Relaxed point defects in C2PaAl (P3m1)

Each is one defect in a periodic cell, named by the atoms that it adds and removes. Nearby atoms may have rearranged, and its site needn't be the most stable one. Unless it was free, the lattice is the bulk crystal's, which may come from another functional.

One Al vacancy (Al17C36Pa18, net moment 1 μB), relaxed in r2SCAN:
71
Lattice="10.7873 0 0 -5.3937 9.3421 0 21.5746 12.4561 10.6994" pbc="T T T"
C -0.017 6.126 0.017
C 1.805 3.046 0.117
C 9.009 3.034 0.13
C 5.399 3.106 0.07
C 3.656 6.235 0.073
C 7.151 6.246 0.075
C -1.82 9.371 0.083
C 1.835 9.383 0.102
C 5.385 9.357 0.154
Pa 3.617 4.16 1.041
Pa 7.203 4.154 1.013
Pa 1.786 7.233 0.977
Pa 9.014 7.242 1.013
Pa 10.798 4.106 1.117
Pa 0.011 10.389 1.081
Pa 5.399 7.284 1.222
Pa 7.213 10.335 1.19
Pa 3.593 10.325 1.283
C 3.346 8.138 2.504
C 7.436 8.183 2.519
C 9.018 5.14 2.63
C 5.408 5.206 2.571
C 12.612 5.17 2.602
C 10.783 8.272 2.597
C 9.027 11.45 2.582
C 1.756 11.474 2.572
C 5.437 11.569 2.915
Al 7.287 6.242 3.5
Al 10.8 6.219 3.509
Al 14.28 6.253 3.488
Al 9.039 9.215 3.488
Al 12.517 9.155 3.478
Al 10.789 12.495 3.483
Al 7.362 12.587 3.527
Al 3.385 12.555 3.561
C 4.913 10.891 3.953
C 12.598 9.353 5.414
C 19.721 9.377 5.442
C 10.785 12.494 5.444
C 14.295 12.549 5.498
C 18.035 12.495 5.472
C 9.016 15.649 5.454
C 12.547 15.636 5.462
C 16.193 15.591 5.466
Pa 14.463 10.405 6.106
Pa 17.937 10.424 6.346
Pa 21.58 10.411 6.393
Pa 16.18 13.52 6.436
Pa 19.791 13.539 6.447
Pa 14.382 16.636 6.445
Pa 10.785 16.656 6.42
Pa 12.556 13.532 6.498
Pa 17.982 16.643 6.477
C 16.175 11.436 7.869
C 19.739 11.423 7.9
C 23.358 11.433 7.913
C 14.381 14.561 7.921
C 17.983 14.551 7.928
C 21.567 14.656 7.92
C 12.575 17.691 7.879
C 16.175 17.688 7.893
C 19.788 17.691 7.872
Al 25.149 12.415 8.826
Al 16.171 15.575 8.842
Al 14.388 18.737 8.828
Al 21.527 18.717 8.761
Al 18.009 18.778 8.82
Al 21.561 12.401 8.916
Al 18.005 12.48 8.853
Al 19.808 15.584 8.883
Al 23.35 15.608 8.874
